Relaxed structures: R-3m Ba3As2O8(01-12) on Fd-3m Si(100)

2 cells of Ba3As2O8(01-12) on 6 of Si(100), with [01-1-1] along [011]; the film is strained by +0.1% and −1.7% in the plane and +0.8% along its normal. The learned potential PET-MAD placed the film on the substrate, for up to three pairs of terminations. DFT then relaxed up to 6 Å on each side of the interface, with the rest of the substrate held and the rest of the film rigid, and the same atoms of each slab alone.

The interface (16 As, 24 Ba, 12 H, 64 O and 102 Si atoms), relaxed in r2SCAN+rVV10:
218
Lattice="7.6806 0 0 0 11.5209 0 0 0 56" pbc="T T F"
H 1.923 1.66 6.847
H 5.763 1.66 6.847
H 1.923 5.5 6.847
H 5.763 5.5 6.847
H 1.923 9.34 6.847
H 5.763 9.34 6.847
H 1.915 3.691 7.997
H 5.755 3.691 7.997
H 1.915 7.531 7.997
H 5.755 7.531 7.997
H 1.915 11.371 7.997
H 5.755 11.371 7.997
Si 1.92 2.223 8.221
Si 5.76 2.223 8.221
Si 1.92 6.063 8.221
Si 5.76 6.063 8.221
Si 1.92 9.904 8.221
Si 5.76 9.904 8.221
Si 3.839 1.896 9.512
Si 7.679 1.896 9.512
Si 3.839 5.736 9.512
Si 7.679 5.736 9.512
Si 3.839 9.576 9.512
Si 7.679 9.576 9.512
Si 0 3.818 10.868
Si 3.841 3.818 10.868
Si 0 7.658 10.868
Si 3.841 7.658 10.868
Si 0 11.498 10.868
Si 3.841 11.498 10.868
Si 1.92 0.002 12.225
Si 5.76 0.002 12.225
Si 1.92 3.842 12.225
Si 5.76 3.842 12.225
Si 1.92 7.683 12.225
Si 5.76 7.683 12.225
Si 1.92 1.92 13.579
Si 5.76 1.92 13.579
Si 1.92 5.76 13.579
Si 5.76 5.76 13.579
Si 1.92 9.601 13.579
Si 5.76 9.601 13.579
Si 0 1.92 14.937
Si 3.84 1.92 14.937
Si 0 5.76 14.937
Si 3.84 5.76 14.937
Si 0 9.601 14.937
Si 3.84 9.601 14.937
Si 0 0 16.295
Si 3.84 0 16.295
Si 0 3.84 16.295
Si 3.84 3.84 16.295
Si 0 7.681 16.295
Si 3.84 7.681 16.295
Si 1.92 0 17.652
Si 5.76 0 17.652
Si 1.92 3.84 17.652
Si 5.76 3.84 17.652
Si 1.92 7.681 17.652
Si 5.76 7.681 17.652
Si 1.92 1.92 19.01
Si 5.76 1.92 19.01
Si 1.92 5.76 19.01
Si 5.76 5.76 19.01
Si 1.92 9.601 19.01
Si 5.76 9.601 19.01
Si 0 1.92 20.368
Si 3.84 1.92 20.368
Si 0 5.76 20.368
Si 3.84 5.76 20.368
Si 0 9.601 20.368
Si 3.84 9.601 20.368
Si 0 0 21.726
Si 3.84 0 21.726
Si 0 3.84 21.726
Si 3.84 3.84 21.726
Si 0 7.681 21.726
Si 3.84 7.681 21.726
Si 1.92 0 23.083
Si 5.76 0 23.083
Si 1.92 3.84 23.083
Si 5.76 3.84 23.083
Si 1.92 7.681 23.083
Si 5.76 7.681 23.083
Si 1.92 1.92 24.441
Si 5.76 1.92 24.441
Si 1.92 5.76 24.441
Si 5.76 5.76 24.441
Si 1.92 9.601 24.441
Si 5.76 9.601 24.441
Si 3.853 1.923 25.744
Si 3.853 5.756 25.744
Si 3.842 9.599 25.737
Si 7.664 1.923 25.872
Si 7.664 5.756 25.872
Si 7.674 9.599 25.866
Si 3.854 11.517 27.049
Si 3.93 3.839 27.071
Si 3.854 7.682 27.052
Si 7.638 3.839 27.291
Si 7.638 7.683 27.277
Si 7.639 11.515 27.275
Si 2.045 3.838 28.392
Si 1.984 0.072 28.503
Si 1.983 7.605 28.504
Si 5.635 7.719 28.574
Si 5.636 11.476 28.571
Si 5.664 3.838 28.719
Si 2.822 9.599 29.385
Si 2.522 1.963 29.746
Si 2.52 5.713 29.745
Si 4.87 1.82 29.796
Si 4.869 5.853 29.798
Si 5.093 9.599 29.922
O 7.643 0.963 31.265
O 7.644 6.684 31.267
O 5.019 1.615 31.51
Ba 0.514 3.83 31.504
O 5.015 6.052 31.514
Ba 0.324 9.59 31.498
As 6.446 1.067 32.404
As 6.446 6.591 32.406
O 1.82 8.147 33.244
O 1.819 11.03 33.249
O 1.902 2.416 33.331
O 1.901 5.241 33.333
O 6.259 8.025 33.276
O 6.254 11.158 33.281
Ba 4.18 3.827 33.356
Ba 4.084 9.587 33.405
O 6.544 2.35 33.501
O 6.537 5.311 33.508
As 2.082 0.938 34.12
As 2.082 6.721 34.119
O 3.654 0.886 34.749
O 3.654 6.776 34.746
Ba 0.42 3.827 35.222
Ba 0.397 9.588 35.211
O 0.939 0.908 35.388
O 0.94 6.759 35.388
O 5.384 3.806 35.789
O 5.4 9.568 35.796
Ba 5.924 0.954 35.961
Ba 5.924 6.695 35.962
O 2.7 3.851 36.322
O 2.701 9.608 36.307
As 4.223 3.827 37.022
As 4.223 9.587 37.022
O 7.519 2.443 37.73
O 7.564 5.19 37.706
O 7.519 8.204 37.73
O 7.564 10.95 37.706
Ba 2.132 0.942 37.859
Ba 2.132 6.702 37.859
O 4.376 2.46 38.017
O 4.431 5.206 37.995
O 4.376 8.22 38.017
O 4.431 10.966 37.995
As 0.039 3.824 38.702
As 0.039 9.585 38.702
O 1.55 3.892 39.446
O 1.55 9.652 39.446
Ba 6.003 0.946 39.726
Ba 6.003 6.706 39.726
O 6.54 3.788 39.926
O 6.54 9.548 39.926
O 3.317 0.982 40.339
O 3.317 6.743 40.339
Ba 3.854 3.825 40.542
Ba 3.854 9.586 40.542
O 0.623 0.894 40.829
O 0.623 6.654 40.829
As 2.139 0.947 41.565
As 2.139 6.707 41.565
O 5.481 2.309 42.249
O 5.481 8.07 42.249
O 5.435 5.323 42.273
O 5.435 11.084 42.273
Ba 0.049 3.822 42.402
Ba 0.049 9.582 42.402
O 2.348 2.326 42.538
O 2.348 8.086 42.538
O 2.293 5.34 42.559
O 2.293 11.101 42.559
As 5.636 0.944 43.245
As 5.636 6.705 43.245
O 7.151 0.923 43.97
O 7.151 6.683 43.97
Ba 3.932 3.823 44.344
Ba 3.932 9.583 44.344
O 4.452 0.973 44.463
O 4.452 6.733 44.463
O 1.266 3.761 44.914
O 1.266 9.522 44.914
Ba 1.774 0.936 45.022
Ba 1.774 6.696 45.022
O 6.258 3.853 45.418
O 6.258 9.613 45.418
As 0.097 3.817 46.16
As 0.097 9.578 46.16
Ba 5.699 0.829 46.838
O 3.294 5.247 46.769
Ba 5.699 6.59 46.838
O 3.294 11.007 46.769
O 0.274 2.382 47.048
O 0.328 5.271 46.998
O 0.274 8.142 47.048
O 0.328 11.031 46.998
O 3.554 2.484 47.134
O 3.554 8.244 47.134
As 3.667 4.01 47.932
As 3.667 9.771 47.932
O 5.224 4.393 48.407
O 5.224 10.154 48.407
Ba 1.835 0.982 48.616
Ba 1.835 6.743 48.616
O 2.488 4.061 49.137
O 2.488 9.822 49.137

The strained slab of R-3m Ba3As2O8(01-12) alone (16 As, 24 Ba and 64 O atoms), relaxed in r2SCAN+rVV10:
104
Lattice="7.6806 0 0 0 11.5209 0 0 0 32" pbc="T T F"
O 7.381 0.697 7.008
O 7.38 6.456 7.008
Ba 0.356 3.776 7.513
Ba 0.359 9.54 7.513
O 4.653 0.398 7.728
O 4.652 6.172 7.734
As 6.209 0.759 8.215
As 6.211 6.522 8.217
O 6.339 2.284 9.011
O 6.348 8.045 9.016
O 1.922 2.378 9.087
O 1.87 5.251 9.133
O 1.923 8.139 9.088
O 1.871 11.011 9.133
Ba 4.176 3.932 9.316
Ba 4.178 9.688 9.314
O 6.577 5.276 9.368
O 6.578 11.037 9.368
As 2.1 0.943 9.972
As 2.099 6.703 9.972
O 3.62 0.908 10.714
O 3.619 6.667 10.715
Ba 0.427 3.821 11.106
Ba 0.427 9.581 11.105
O 0.933 0.999 11.218
O 0.933 6.759 11.218
O 5.432 3.788 11.673
O 5.432 9.548 11.673
Ba 5.951 0.935 11.794
Ba 5.951 6.696 11.795
O 2.735 3.846 12.161
O 2.735 9.606 12.161
As 4.248 3.817 12.887
As 4.248 9.578 12.887
O 7.544 2.434 13.595
O 7.59 5.18 13.571
O 7.544 8.194 13.595
O 7.59 10.941 13.571
Ba 2.157 0.932 13.725
Ba 2.157 6.693 13.725
O 4.401 2.45 13.882
O 4.456 5.196 13.861
O 4.401 8.211 13.882
O 4.456 10.957 13.861
As 0.064 3.815 14.568
As 0.064 9.575 14.568
O 1.575 3.882 15.312
O 1.575 9.643 15.312
Ba 6.028 0.936 15.592
Ba 6.028 6.697 15.592
O 6.565 3.778 15.791
O 6.565 9.539 15.791
O 3.342 0.973 16.204
O 3.342 6.733 16.204
Ba 3.879 3.816 16.407
Ba 3.879 9.576 16.407
O 0.648 0.884 16.694
O 0.648 6.645 16.694
As 2.164 0.937 17.43
As 2.164 6.698 17.43
O 5.506 2.3 18.114
O 5.46 5.314 18.138
O 5.506 8.06 18.114
O 5.46 11.074 18.138
Ba 0.074 3.812 18.268
Ba 0.074 9.573 18.268
O 2.373 2.316 18.404
O 2.318 5.331 18.425
O 2.373 8.077 18.404
O 2.318 11.091 18.425
As 5.661 0.935 19.11
As 5.661 6.695 19.11
O 7.177 0.913 19.835
O 7.177 6.674 19.835
Ba 3.957 3.813 20.21
Ba 3.957 9.574 20.21
O 4.477 0.963 20.329
O 4.477 6.724 20.329
O 1.292 3.752 20.779
O 1.292 9.512 20.779
Ba 1.799 0.926 20.887
Ba 1.799 6.687 20.887
O 6.283 3.843 21.283
O 6.283 9.604 21.283
As 0.122 3.808 22.026
As 0.122 9.568 22.026
O 3.319 5.237 22.634
O 3.319 10.998 22.634
Ba 5.724 0.82 22.703
Ba 5.724 6.58 22.703
O 0.299 2.372 22.913
O 0.353 5.261 22.864
O 0.299 8.133 22.913
O 0.353 11.022 22.864
O 3.579 2.474 22.999
O 3.579 8.235 22.999
As 3.692 4.001 23.797
As 3.692 9.761 23.797
O 5.249 4.384 24.272
O 5.249 10.144 24.272
Ba 1.86 0.973 24.481
Ba 1.86 6.733 24.481
O 2.513 4.052 25.002
O 2.513 9.812 25.002
